Relaxed point defects in CdAl4SeP4 (Cm)

Each is one defect in a periodic cell, named by the atoms that it adds and removes. Nearby atoms may have rearranged, and its site needn't be the most stable one. Unless it was free, the lattice is the bulk crystal's, which may come from another functional.

One interstitial P atom (Al20Cd5P21Se5, charge -1), loosely relaxed in r2SCAN+rVV10:
51
Lattice="-4.7379 0 8.4722 -6.5458 9.7564 -0.0208 -6.5458 -9.7564 -0.0208" pbc="T T T"
Se -5.984 -0.133 1.376
Se -5.981 4.072 1.375
Se -5.882 -3.916 1.525
Se -12.43 -1.902 1.503
Se -12.185 1.972 1.474
Al -10.04 -5.918 1.701
Al -10.005 -1.975 1.731
Al -3.501 0.101 1.722
Al -9.843 1.969 1.709
Al -10.003 5.914 1.731
P -8.571 -7.787 2.213
P -9.459 -3.958 2.932
P -9.425 -0.013 2.944
P -9.424 3.95 2.944
P -2.916 -1.859 2.953
P -4.045 1.967 3.086
Al -13.716 -1.913 3.542
Al -7.129 0.003 3.526
Al -7.127 3.934 3.525
Al -7.169 -3.905 3.562
Al -13.385 1.971 3.619
P -13.069 -3.878 4.705
P -6.524 -1.94 4.728
P -13.038 -0.025 4.799
P -6.641 1.968 4.786
P -13.036 3.965 4.8
Al -10.696 -3.931 4.978
Al -4.15 -1.888 5.001
Al -10.667 -0.009 4.999
Al -10.664 3.946 5
Al -4.308 1.966 5.323
P -10.086 -1.979 6.111
P -10.138 1.967 6.143
P -10.084 5.915 6.11
P -10.085 -5.812 6.259
P -3.542 -0.009 6.284
Al -7.839 -1.934 6.728
Al -7.837 5.872 6.727
Al -7.806 -5.832 6.825
Al -14.354 0.012 6.804
Al -7.904 1.97 6.772
P -7.397 -3.846 8.03
P -13.943 -1.973 8.01
P -7.422 -0.002 7.972
P -13.83 1.968 7.997
P -7.418 3.943 7.972
Cd -11.456 -2.051 8.196
Cd -11.456 5.987 8.195
Cd -11.352 1.971 8.323
Cd -11.48 -5.863 8.359
Cd -4.939 0.048 8.384

One interstitial P atom (Al20Cd5P21Se5, charge -3), loosely relaxed in r2SCAN+rVV10:
51
Lattice="-4.7379 0 8.4722 -6.5458 9.7564 -0.0208 -6.5458 -9.7564 -0.0208" pbc="T T T"
P -7.896 -4.03 1.373
Se -12.252 -1.957 1.368
Se -12.397 2.012 1.402
Se -5.809 3.902 1.424
Se -5.824 -0.046 1.482
Al -9.785 -5.599 1.672
Al -9.735 -2.26 1.658
Al -3.361 0.057 1.713
Al -9.969 1.846 1.668
Al -9.621 5.848 1.766
Se -5.171 -3.4 2.552
P -9.087 7.915 2.845
P -9.419 -7.7 2.872
P -9.428 -0.137 2.871
P -9.323 3.781 2.897
P -9.846 -3.914 3.37
Al -13.441 -1.914 3.471
Al -7.16 -0.039 3.535
Al -13.683 1.963 3.473
Al -7.055 3.868 3.502
Al -7.426 -3.912 3.621
Al -4.249 -2.131 4.605
P -12.995 0.04 4.67
P -6.486 1.918 4.675
P -13.129 3.879 4.721
P -6.684 -1.934 4.832
P -6.604 5.839 4.754
Al -10.72 3.894 4.878
Al -10.655 -0.074 4.964
Al -4.117 1.939 4.958
Al -10.879 -3.936 5.353
P -3.582 -0.106 5.934
P -10.109 1.908 6.039
P -10.167 5.852 6.024
P -10.105 -5.956 6.278
P -10.152 -1.932 6.339
Al -14.433 -0.011 6.592
Al -7.854 1.902 6.633
Al -7.934 5.857 6.702
Al -7.812 -5.91 6.786
Al -7.869 -1.926 6.847
P -13.981 -1.895 7.831
P -7.54 3.821 7.836
P -7.345 -3.934 7.994
P -7.305 0.041 7.999
P -13.877 1.873 7.956
Cd -4.767 -0.01 8.161
Cd -11.348 1.899 8.236
Cd -11.379 5.863 8.217
Cd -11.559 -5.713 8.275
Cd -11.478 -2.179 8.441

One interstitial P atom (Al20Cd5P21Se5, charge +2, atomic moments summing to 0.4 μB), loosely relaxed in r2SCAN+rVV10:
51
Lattice="-4.7379 0 8.4722 -6.5458 9.7564 -0.0208 -6.5458 -9.7564 -0.0208" pbc="T T T"
Se -12.391 -1.952 1.444
Se -5.844 -3.897 1.464
Se -5.882 0.002 1.451
Se -5.882 3.905 1.452
Al -10.003 -5.851 1.679
Al -9.998 -1.982 1.733
Al -3.457 0.004 1.698
Se -12.524 1.955 1.655
Al -9.997 5.89 1.733
Al -10.13 1.954 1.761
P -9.493 -7.802 2.923
P -9.398 -3.928 2.925
P -9.439 -0.008 2.882
P -9.439 3.915 2.884
P -9.397 7.837 2.922
Al -7.1 -3.853 3.526
Al -13.646 -1.996 3.505
Al -7.163 -0.011 3.501
Al -7.163 3.918 3.502
Al -13.851 1.954 3.846
P -13.003 -3.944 4.704
P -6.457 -1.906 4.723
P -13.004 -0.082 4.724
P -6.654 1.952 4.708
P -13.005 3.99 4.725
Al -4.354 1.957 4.847
Al -10.625 -3.887 4.936
Al -10.632 -0.024 4.95
Al -10.624 7.797 4.934
Al -10.632 3.931 4.952
P -9.993 -1.968 6.111
P -10.086 1.953 6.091
P -9.993 5.877 6.11
P -10.057 -9.704 6.236
P -10.056 -5.898 6.235
P -8.769 -7.806 6.256
Al -7.739 -1.892 6.742
Al -7.74 5.799 6.742
Al -7.612 -5.58 6.784
Al -14.155 -0.269 6.763
Al -7.848 1.954 6.78
P -7.33 0.036 8.01
P -13.952 1.954 7.996
P -7.331 3.872 8.012
P -7.253 -3.759 8.095
P -13.801 -2.091 8.074
Cd -11.295 -1.97 8.231
Cd -11.328 1.954 8.228
Cd -11.294 5.876 8.231
Cd -11.407 -5.924 8.388
Cd -4.861 0.078 8.411

One interstitial Cd atom (Al20Cd6P20Se5, charge +2), loosely relaxed in r2SCAN+rVV10:
51
Lattice="-4.7379 0 8.4722 -6.5458 9.7564 -0.0208 -6.5458 -9.7564 -0.0208" pbc="T T T"
Se -5.848 -3.85 1.514
Se -12.395 -2.006 1.494
Se -5.864 -0.018 1.507
Se -5.864 3.919 1.507
Se -12.387 1.952 1.576
Al -9.994 -5.833 1.694
Al -9.975 -1.956 1.72
Al -3.449 -0.022 1.716
Al -9.974 5.856 1.719
Al -9.905 1.951 1.79
P -9.416 -7.806 2.866
P -9.432 -3.911 2.942
P -9.403 -0.023 2.943
P -9.404 3.924 2.945
P -9.43 7.811 2.941
Al -13.693 -1.957 3.543
Al -7.148 -3.897 3.562
Al -7.127 -0.01 3.569
Al -13.736 1.951 3.611
Al -7.127 3.911 3.569
P -13.062 -3.897 4.732
P -13.022 -0.007 4.703
P -6.509 1.951 4.735
P -13.024 3.909 4.702
P -6.514 -1.958 4.751
Al -4.155 1.95 4.854
Al -10.708 -3.825 4.954
Al -4.161 -2.029 4.974
Al -10.647 0 4.977
Al -10.649 3.902 4.978
P -10.015 -5.83 6.069
P -10.062 -1.941 6.149
P -3.47 -0.024 6.092
P -10.034 1.951 6.113
P -10.063 5.844 6.149
Al -7.683 -5.78 6.745
Al -14.229 -0.074 6.724
Al -7.807 -1.961 6.759
Al -7.778 1.95 6.756
Al -7.808 5.863 6.761
Cd -9.734 -7.805 7.63
P -7.332 -3.876 8.042
P -13.878 -1.977 8.022
P -7.379 -0.01 8.003
P -13.759 1.951 8.015
P -7.38 3.909 8.002
Cd -11.491 -5.608 8.283
Cd -11.386 -1.926 8.261
Cd -4.944 -0.243 8.31
Cd -11.183 1.951 8.304
Cd -11.386 5.827 8.261

One interstitial Al atom (Al21Cd5P20Se5, charge +3), relaxed in r2SCAN+rVV10:
51
Lattice="-4.7379 0 8.4722 -6.5458 9.7564 -0.0208 -6.5458 -9.7564 -0.0208" pbc="T T T"
Se -12.338 1.953 1.367
Se -5.846 -3.844 1.515
Se -12.392 -2.01 1.495
Se -5.884 -0.019 1.506
Se -5.884 3.921 1.507
Al -10.013 -5.831 1.695
Al -9.977 -1.966 1.726
Al -3.467 -0.024 1.715
Al -9.976 5.866 1.726
Al -9.887 1.95 1.792
P -9.424 -7.806 2.865
P -9.41 -0.024 2.94
P -9.411 3.925 2.941
P -9.434 -3.925 2.964
P -9.434 7.826 2.963
Al -13.685 -1.976 3.539
Al -7.14 -3.878 3.558
Al -7.134 -0.005 3.572
Al -13.732 1.949 3.556
Al -7.135 3.908 3.573
P -13.052 -3.913 4.744
P -13.016 -0.002 4.663
P -6.512 1.951 4.742
P -13.018 3.902 4.659
P -6.506 -1.942 4.764
Al -4.162 1.951 4.861
Al -10.703 -3.85 4.977
Al -4.158 -2.005 4.997
Al -10.644 -0.012 4.98
Al -10.646 3.915 4.98
P -10.057 1.951 6.113
P -10.016 -9.686 6.186
P -10.014 -5.925 6.186
P -10.058 -1.959 6.154
P -10.059 5.861 6.155
Al -7.655 -5.767 6.721
Al -14.202 -0.089 6.701
Al -7.805 -1.961 6.765
Al -7.794 1.951 6.758
Al -7.805 5.862 6.767
Al -9.604 -7.806 7.562
P -7.329 -3.882 8.041
P -13.874 -1.973 8.021
P -7.396 -0.005 8.004
P -13.848 1.951 7.985
P -7.396 3.906 8.006
Cd -11.521 -5.618 8.326
Cd -11.383 -1.931 8.26
Cd -4.975 -0.233 8.349
Cd -11.176 1.951 8.313
Cd -11.383 5.833 8.261

P in place of one Cd atom (Al20Cd4P21Se5, charge +3), relaxed in r2SCAN+rVV10:
50
Lattice="-4.7379 0 8.4722 -6.5458 9.7564 -0.0208 -6.5458 -9.7564 -0.0208" pbc="T T T"
Se -12.524 -1.805 1.246
Se -12.519 1.812 1.25
Se -5.799 0.002 1.438
Se -5.871 -3.952 1.487
Se -5.87 3.954 1.486
Al -10.012 -5.845 1.732
Al -9.912 -1.916 1.653
Al -9.909 1.918 1.652
Al -10.013 5.847 1.734
Al -3.401 0.002 1.799
P -9.463 -3.869 2.906
P -9.437 0.001 2.921
P -9.464 3.871 2.908
P -9.476 -7.816 3.007
P -9.474 7.819 3.004
Al -7.153 -3.919 3.53
Al -7.113 0.003 3.509
Al -7.154 3.92 3.527
Al -13.752 -1.918 3.576
Al -13.753 1.919 3.574
P -13.024 -3.874 4.674
P -6.517 -1.954 4.707
P -13.076 0.002 4.74
P -6.518 1.958 4.71
P -13.024 3.873 4.675
Al -10.636 -3.848 4.981
Al -10.649 0.001 5.009
Al -10.637 3.851 4.982
Al -4.196 -2.013 5.074
Al -4.197 2.014 5.078
P -10.026 -5.811 6.12
P -10.026 5.814 6.12
P -9.993 -1.909 6.185
P -9.991 1.912 6.185
P -3.662 -0.002 6.465
Al -7.774 -5.843 6.742
Al -7.713 -2.006 6.745
Al -7.711 2.005 6.749
Al -7.773 5.847 6.742
Al -14.302 0.001 6.83
P -7.344 -3.909 8.049
P -13.839 -1.973 7.972
P -13.839 1.976 7.969
P -7.344 3.912 8.047
P -6.994 -0.003 8.083
Cd -11.417 -5.738 8.162
Cd -11.417 5.738 8.162
Cd -11.346 -1.979 8.28
Cd -11.346 1.981 8.279
P -4.784 0.006 8.413

P in place of one Cd atom (Al20Cd4P21Se5, charge +1, atomic moments summing to 1 μB), relaxed in r2SCAN+rVV10:
50
Lattice="-4.7379 0 8.4722 -6.5458 9.7564 -0.0208 -6.5458 -9.7564 -0.0208" pbc="T T T"
Se -5.767 0.002 1.432
Se -5.867 -3.926 1.471
Se -12.433 -1.892 1.483
Se -12.433 1.895 1.482
Se -5.867 3.928 1.471
Al -9.999 -5.856 1.706
Al -9.999 -1.947 1.73
Al -3.337 0.001 1.726
Al -9.998 1.948 1.731
Al -9.998 5.858 1.707
P -9.413 -7.807 2.946
P -9.445 -3.911 2.938
P -9.413 0 2.941
P -9.445 3.912 2.938
P -9.413 7.809 2.946
Al -7.141 -3.936 3.527
Al -7.1 0.001 3.503
Al -7.142 3.938 3.527
Al -13.674 -1.945 3.576
Al -13.674 1.947 3.576
P -13.033 -3.898 4.738
P -6.508 -1.97 4.685
P -6.507 1.972 4.685
P -13.033 3.9 4.738
P -13.091 0.001 4.789
Al -10.651 -3.894 5.005
Al -4.157 -2.011 4.987
Al -10.665 0.001 5.003
Al -4.157 2.014 4.986
Al -10.651 3.896 5.005
P -10.038 -5.849 6.156
P -10.028 -1.934 6.169
P -3.664 0.001 6.217
P -10.028 1.936 6.169
P -10.039 5.852 6.156
Al -7.747 -2.002 6.718
Al -7.747 2.004 6.718
Al -7.777 -5.852 6.781
Al -14.376 0.001 6.828
Al -7.778 5.855 6.781
P -7.11 0.001 7.935
P -7.315 -3.898 8.032
P -13.898 -1.955 8.027
P -13.898 1.958 8.027
P -7.315 3.9 8.032
P -4.888 0.003 8.061
Cd -11.367 -5.908 8.274
Cd -11.397 -1.964 8.267
Cd -11.396 1.966 8.267
Cd -11.367 5.911 8.275

P in place of one Al atom (Al19Cd5P21Se5, charge +2), relaxed in r2SCAN+rVV10:
50
Lattice="-4.7379 0 8.4722 -6.5458 9.7564 -0.0208 -6.5458 -9.7564 -0.0208" pbc="T T T"
Se -5.869 -3.892 1.474
Se -12.429 -1.938 1.509
Se -5.874 0.001 1.511
Se -12.432 1.94 1.511
Se -5.867 3.895 1.477
Al -9.99 -5.831 1.688
Al -10.028 -1.898 1.724
Al -3.441 0.001 1.716
Al -10.03 1.898 1.726
Al -9.991 5.833 1.69
P -9.441 -7.796 2.914
P -9.417 -3.87 2.896
P -9.417 3.87 2.894
P -9.439 7.798 2.914
P -9.445 -0.001 2.971
Al -7.121 -3.872 3.545
Al -7.123 3.872 3.545
Al -13.728 -1.997 3.561
Al -7.132 0.001 3.588
Al -13.73 1.997 3.563
P -13.038 -3.922 4.708
P -13.039 3.922 4.709
P -6.471 -1.935 4.766
P -13.13 0 4.843
P -6.465 1.936 4.766
Al -10.627 -7.768 4.97
Al -10.656 -3.887 4.959
Al -10.657 3.892 4.958
Al -10.633 7.764 4.966
Al -10.64 0.001 5.061
P -10.048 -5.839 6.137
P -10.046 5.842 6.139
P -10.038 -1.965 6.154
P -16.511 -0.005 6.179
P -10.039 1.968 6.152
Al -7.796 -5.858 6.714
P -14.368 0.007 6.747
Al -7.793 5.859 6.716
Al -7.767 -1.972 6.78
Al -7.767 1.972 6.778
P -13.9 -1.82 7.928
P -13.895 1.828 7.934
P -7.316 -3.951 8.022
P -7.318 0.001 8.016
P -7.315 3.948 8.019
Cd -11.371 -5.843 8.268
Cd -11.347 -1.92 8.272
Cd -4.839 0.001 8.34
Cd -11.343 1.923 8.273
Cd -11.371 5.845 8.269

Cd in place of one Se atom (Al20Cd6P20Se4, charge +4), relaxed in r2SCAN+rVV10:
50
Lattice="-4.7379 0 8.4722 -6.5458 9.7564 -0.0208 -6.5458 -9.7564 -0.0208" pbc="T T T"
Se -12.391 -1.895 1.444
Se -5.844 -4.074 1.505
Se -5.889 -0.003 1.486
Se -5.883 3.984 1.487
Al -10.005 -5.816 1.696
Al -9.902 -1.995 1.657
Al -3.462 -0.026 1.724
Al -9.979 5.838 1.681
Al -9.391 2.003 1.755
Cd -11.945 0.582 2.34
P -9.417 -3.901 2.921
P -2.963 1.956 2.914
P -9.446 7.789 2.892
P -9.413 -0.037 2.968
P -9.389 3.941 2.972
Al -7.145 -3.896 3.541
Al -7.024 0.009 3.601
Al -7.095 3.956 3.583
Al -7.204 7.742 3.567
Al -7.498 -7.721 3.992
P -13.014 -3.882 4.75
P -6.501 -1.966 4.744
P -13.033 -0.001 4.683
P -13.025 3.936 4.744
P -6.537 1.983 4.758
Al -4.121 -1.979 4.945
Al -10.646 -3.876 4.955
Al -4.18 1.971 4.997
Al -10.648 3.889 5.003
Al -10.615 -0.01 5.131
P -10.015 -5.853 6.08
P -3.469 -0.002 6.063
P -10.028 5.864 6.096
P -10.051 -1.981 6.182
P -10.09 1.97 6.195
Al -7.793 -5.764 6.784
Al -7.794 -1.937 6.757
Al -14.39 -0.026 6.835
Al -7.813 1.978 6.783
Al -7.793 5.854 6.761
P -7.318 -3.859 8.025
P -13.799 -1.962 7.974
Cd -4.969 -0.199 7.984
P -7.396 0.029 8.018
P -13.969 1.978 7.977
P -7.365 3.907 8.026
Cd -11.457 -5.684 8.066
Cd -11.394 5.786 8.147
Cd -11.302 -2.036 8.349
Cd -11.391 1.98 8.328

Cd in place of one Se atom (Al20Cd6P20Se4, charge -2), relaxed in r2SCAN+rVV10:
50
Lattice="-4.7379 0 8.4722 -6.5458 9.7564 -0.0208 -6.5458 -9.7564 -0.0208" pbc="T T T"
Se -12.424 -1.662 1.43
Se -5.878 -4.186 1.451
Se -5.875 -0.079 1.471
Se -5.874 3.987 1.472
Al -9.992 -5.845 1.678
Al -9.998 -1.912 1.719
Al -3.447 -0.004 1.697
Cd -12.301 1.957 1.745
Al -9.841 1.955 1.673
Al -9.998 5.823 1.719
P -9.444 -3.887 2.911
P -3.011 1.953 2.947
P -9.442 7.796 2.91
P -9.339 -0.015 2.955
P -9.34 3.925 2.956
Al -7.136 -3.941 3.539
Al -13.681 -1.908 3.518
Al -7.092 -0.025 3.59
Al -7.093 3.933 3.589
Al -13.842 1.954 3.656
P -13.015 -3.859 4.71
P -6.469 -1.991 4.731
P -13.094 -0.023 4.792
P -6.489 1.954 4.765
P -13.094 3.931 4.793
Al -10.698 0.01 4.929
Al -10.697 3.9 4.93
Al -10.651 -7.803 4.986
Al -10.639 -3.895 4.98
Al -10.639 7.805 4.979
P -10.011 -5.832 6.109
P -10.064 -1.943 6.13
P -3.464 -0.017 6.131
P -10.058 1.954 6.065
P -10.063 5.855 6.13
Al -7.803 -1.968 6.744
Al -7.837 1.955 6.747
Al -7.802 5.877 6.745
Al -7.766 -5.839 6.822
Al -14.31 -0.007 6.802
P -13.865 -1.974 8.035
P -7.388 -0.017 7.974
P -13.716 1.956 7.97
P -7.389 3.927 7.976
Cd -11.455 -6.376 8.114
P -7.319 -3.872 8.055
Cd -4.907 0.523 8.137
Cd -11.357 -2.138 8.291
Cd -11.251 1.954 8.251
Cd -11.356 6.045 8.291

Cd in place of one Se atom (Al20Cd6P20Se4, charge -1, atomic moments summing to 0.4 μB), relaxed in r2SCAN+rVV10:
50
Lattice="-4.7379 0 8.4722 -6.5458 9.7564 -0.0208 -6.5458 -9.7564 -0.0208" pbc="T T T"
Se -5.879 -4.208 1.442
Se -12.425 -1.638 1.421
Se -5.865 -0.063 1.469
Se -5.865 3.973 1.469
Cd -12.316 1.955 1.645
Al -9.981 -5.841 1.666
Al -10.005 -1.917 1.709
Al -3.435 -0.007 1.684
Al -10.004 5.827 1.709
Al -9.799 1.954 1.816
P -9.455 -7.803 2.89
P -9.444 -3.887 2.902
P -9.443 7.797 2.901
P -9.343 -0.042 2.991
P -9.343 3.951 2.992
Al -7.139 -3.937 3.523
Al -13.684 -1.912 3.502
Al -7.075 -0.029 3.581
Al -7.075 3.937 3.581
Al -13.768 1.953 3.728
P -13.018 -3.853 4.7
P -6.472 -1.996 4.72
P -6.479 1.954 4.747
P -13.076 -0.035 4.805
P -13.074 3.941 4.804
Al -10.63 -7.802 4.942
Al -10.646 -3.89 4.966
Al -10.684 -0.01 4.975
Al -10.683 3.919 4.977
Al -10.646 7.799 4.965
P -10.015 -5.836 6.083
P -10.06 -1.965 6.149
P -3.47 -0.011 6.103
P -10.085 1.954 6.096
P -10.059 5.875 6.149
Al -7.796 -1.981 6.736
Al -7.846 1.955 6.736
Al -7.796 5.89 6.737
Al -7.787 -5.839 6.837
Al -14.334 -0.009 6.816
P -13.852 -1.967 8.033
P -7.402 -0.02 7.956
P -13.834 1.954 8.039
P -7.402 3.929 7.958
Cd -11.487 -6.344 8.057
P -7.306 -3.88 8.054
Cd -4.941 0.496 8.077
Cd -11.348 -2.138 8.308
Cd -11.335 1.955 8.263
Cd -11.347 6.047 8.309

Cd in place of one P atom (Al20Cd6P19Se5, charge +1), relaxed in r2SCAN+rVV10:
50
Lattice="-4.7379 0 8.4722 -6.5458 9.7564 -0.0208 -6.5458 -9.7564 -0.0208" pbc="T T T"
Cd -6.443 1.953 0.196
Se -5.88 -3.905 1.419
Se -12.425 -1.944 1.399
Se -12.151 1.954 1.354
Se -5.83 -0.125 1.634
Se -5.831 4.03 1.634
Al -9.945 -5.819 1.71
Al -10.018 -1.875 1.69
Al -3.398 -0.034 1.73
Al -10.018 5.781 1.69
Al -9.706 1.954 2.033
P -9.375 -7.805 2.868
P -9.422 -3.841 2.883
P -9.423 7.746 2.884
P -9.42 -0.07 3.114
P -9.42 3.977 3.116
Al -13.584 1.952 3.356
Al -7.136 -3.863 3.476
Al -13.682 -1.987 3.455
Al -7.134 -0.052 3.678
Al -7.135 3.959 3.679
P -13.005 3.916 4.547
P -13.005 -0.01 4.55
P -13.051 -3.825 4.772
P -6.505 -2.025 4.793
P -6.562 1.953 4.777
Al -10.682 -3.837 4.926
Al -4.136 -2.015 4.948
Al -4.165 1.954 4.894
Al -10.684 -0.021 5.116
Al -10.684 3.928 5.118
P -10.163 -5.84 6.019
P -3.618 -0.01 6.039
P -10.037 -1.984 6.204
P -10.035 5.89 6.206
P -10.189 1.952 6.322
Al -7.904 -5.813 6.395
Al -14.451 -0.035 6.376
Al -14.322 -3.808 6.797
Al -7.778 -2.043 6.817
Al -7.848 1.952 6.821
P -7.356 -4.11 8.001
P -13.902 -1.74 7.98
P -7.323 -0.036 8.023
Cd -13.874 1.956 8.002
P -7.324 3.94 8.024
Cd -11.36 -5.887 8.23
Cd -11.422 -1.931 8.264
Cd -4.814 0.039 8.251
Cd -11.422 5.837 8.265

Cd in place of one P atom (Al20Cd6P19Se5, charge +5), relaxed in r2SCAN+rVV10:
50
Lattice="-4.7379 0 8.4722 -6.5458 9.7564 -0.0208 -6.5458 -9.7564 -0.0208" pbc="T T T"
Cd -13.083 -0.024 0.019
Se -5.925 -3.822 1.458
Se -12.461 -2.064 1.494
Se -5.813 0.097 1.469
Se -12.31 2.004 1.455
Se -5.849 3.792 1.516
Al -9.902 1.972 1.645
Al -10.071 -1.964 1.654
Al -10.074 5.871 1.664
Al -9.977 -5.773 1.767
Al -3.4 -0.023 1.842
P -9.286 -7.776 2.845
P -9.445 -3.841 2.948
P -9.501 -0.01 2.863
P -9.492 3.929 2.888
P -9.403 7.766 2.926
Al -7.304 -0.564 3.131
Al -7.286 4.431 3.247
Al -7.172 -3.989 3.489
Al -13.552 1.986 3.499
Al -13.673 -1.918 3.575
P -13.033 0.034 4.705
P -13.028 3.929 4.73
P -13.033 -3.862 4.783
P -6.486 -1.982 4.789
Al -10.598 7.733 4.947
Al -10.022 -7.762 5.018
Al -10.66 -3.884 4.968
Al -10.662 -0.061 4.953
Al -10.661 3.969 4.96
Cd -6.057 0.452 5.81
P -10.002 1.949 5.985
P -10.093 -5.821 6.175
P -10.092 -1.955 6.156
P -3.534 -0.034 6.201
P -10.065 5.845 6.175
Al -7.784 -5.806 6.747
Al -7.892 -2.026 6.814
Al -14.202 0.027 6.759
Al -7.827 5.857 6.775
Al -8.187 2.013 7.319
P -13.856 1.993 7.94
P -7.337 -3.912 8.038
P -13.937 -1.94 7.98
P -7.313 -0.045 8.059
Cd -11.382 1.98 8.122
P -7.319 3.965 8.096
Cd -11.444 -1.895 8.235
Cd -11.373 -5.859 8.321
Cd -11.401 5.773 8.266

Cd in place of one P atom (Al20Cd6P19Se5, charge -1), relaxed in r2SCAN+rVV10:
50
Lattice="-4.7379 0 8.4722 -6.5458 9.7564 -0.0208 -6.5458 -9.7564 -0.0208" pbc="T T T"
Se -12.412 -2.016 1.395
Se -5.959 3.699 1.431
Se -5.864 -3.893 1.469
Se -5.867 -0.006 1.534
Se -12.485 1.968 1.558
Al -10.096 -5.849 1.711
Al -9.992 -1.942 1.675
Al -10.001 5.846 1.728
Al -3.461 0.027 1.757
Al -10.029 1.976 1.912
P -9.46 -3.879 2.915
P -9.491 -7.778 2.977
P -9.402 -0.047 2.969
P -9.466 7.827 2.95
P -9.44 3.959 3.052
Al -13.709 -1.968 3.438
Al -7.145 -3.831 3.526
Al -7.118 3.891 3.542
Al -7.125 0.012 3.594
Al -13.759 1.992 3.589
P -12.996 -0.045 4.559
P -6.509 -5.759 4.656
P -13.107 -3.874 4.678
P -6.477 -1.918 4.793
P -6.516 1.954 4.799
Al -10.745 -3.798 4.938
Al -10.67 -7.76 5.042
Al -10.634 0.01 4.953
Al -10.706 3.968 5.038
Al -10.618 7.881 5.066
P -10.178 -5.717 6.087
P -10.108 1.974 6.147
P -10.051 -1.911 6.163
P -16.423 0.098 6.217
P -10.08 5.895 6.198
Al -7.894 -5.622 6.558
Al -14.031 -0.142 6.652
Al -7.785 -1.904 6.809
Al -7.847 1.955 6.804
Al -7.814 5.782 6.756
Cd -11.811 1.207 7.861
P -7.348 -3.842 8.042
P -13.868 -2.069 7.985
Cd -14.35 2.104 7.955
P -7.317 0.038 8.062
P -7.349 3.877 8.053
Cd -11.382 -5.872 8.288
Cd -11.377 -1.979 8.282
Cd -4.799 0.028 8.31
Cd -11.409 5.704 8.308

Cd in place of one P atom (Al20Cd6P19Se5, charge -3), relaxed in r2SCAN+rVV10:
50
Lattice="-4.7379 0 8.4722 -6.5458 9.7564 -0.0208 -6.5458 -9.7564 -0.0208" pbc="T T T"
Se -5.886 -4.102 1.421
Se -12.433 -1.801 1.4
Se -12.371 1.919 1.37
Se -5.893 -0.064 1.618
Se -5.893 3.916 1.615
Al -10.035 -1.936 1.721
Al -9.984 1.924 1.731
Al -10.032 5.787 1.72
Al -10.029 -5.815 1.804
Al -3.481 -0.09 1.824
P -9.279 -7.831 2.818
P -9.417 -3.864 2.969
P -9.415 -0.027 2.962
P -9.415 3.877 2.959
P -9.417 7.715 2.968
Al -13.578 1.923 3.444
Al -7.09 -3.973 3.518
Al -13.634 -1.932 3.496
Al -7.134 -0.031 3.797
Al -7.134 3.884 3.797
P -13.017 0.001 4.701
P -13.016 3.848 4.697
P -13.018 -3.803 4.754
P -6.472 -2.101 4.772
Al -10.384 -7.83 4.892
Al -10.638 -3.898 5.01
Al -10.652 -0.015 5
Al -10.652 3.869 4.998
Al -10.637 7.748 5.01
Cd -6.302 1.927 5.119
P -9.852 -5.825 6.076
P -16.394 -0.082 6.05
P -10.04 -1.964 6.176
P -10.21 1.928 6.23
P -10.04 5.815 6.179
Al -7.775 -2.025 6.791
Al -14.211 -0.059 6.784
Al -14.211 3.908 6.781
Al -7.776 5.876 6.793
Al -7.993 1.926 6.93
Cd -11.669 -6.327 7.702
Cd -5.147 0.466 7.668
P -13.853 1.926 8.033
P -7.245 -3.928 8.084
P -13.79 -1.979 8.066
P -7.532 -0.105 8.115
P -7.531 3.954 8.116
Cd -11.283 -2.015 8.37
Cd -11.375 1.925 8.448
Cd -11.283 5.871 8.372

Cd in place of one P atom (Al20Cd6P19Se5, charge -2, atomic moments summing to 0.3 μB), loosely relaxed in r2SCAN+rVV10:
50
Lattice="-4.7379 0 8.4722 -6.5458 9.7564 -0.0208 -6.5458 -9.7564 -0.0208" pbc="T T T"
Se -12.413 -1.993 1.408
Se -5.951 3.724 1.434
Se -5.866 -3.867 1.456
Se -5.833 0.002 1.567
Se -12.497 1.965 1.577
Al -10.093 -5.856 1.708
Al -9.991 -1.937 1.677
Al -9.991 5.839 1.708
Al -3.44 0.015 1.769
Al -10.026 1.953 1.891
P -9.476 -3.889 2.915
P -9.446 7.8 2.934
P -9.479 -7.781 2.974
P -9.402 -0.052 2.984
P -9.446 3.952 3.032
Al -7.166 -3.856 3.512
Al -13.701 -1.967 3.465
Al -7.131 3.888 3.538
Al -7.115 0.005 3.6
Al -13.755 1.979 3.616
P -13.018 -0.051 4.614
P -6.506 -5.764 4.662
P -13.095 -3.887 4.685
P -6.516 -1.953 4.768
P -6.507 1.957 4.796
Al -10.668 -7.787 5.033
Al -10.729 -3.83 4.962
Al -4.127 -1.906 5.025
Al -10.65 0.012 4.965
Al -10.697 3.965 5.022
P -10.132 -5.752 6.099
P -16.494 0.025 6.137
P -10.071 1.982 6.118
P -10.062 -1.915 6.168
P -10.086 5.894 6.187
Al -7.833 -5.64 6.612
Al -14.127 -0.106 6.702
Al -7.796 -1.884 6.796
Al -7.832 1.966 6.796
Al -7.818 5.793 6.756
Cd -11.782 1.312 7.89
P -7.349 -3.806 8.025
P -13.881 -2.066 7.985
Cd -14.325 2.08 7.969
P -7.31 0.049 8.058
P -7.345 3.886 8.051
Cd -11.368 -5.873 8.286
Cd -11.398 -1.908 8.281
Cd -4.779 0.05 8.283
Cd -11.412 5.728 8.307
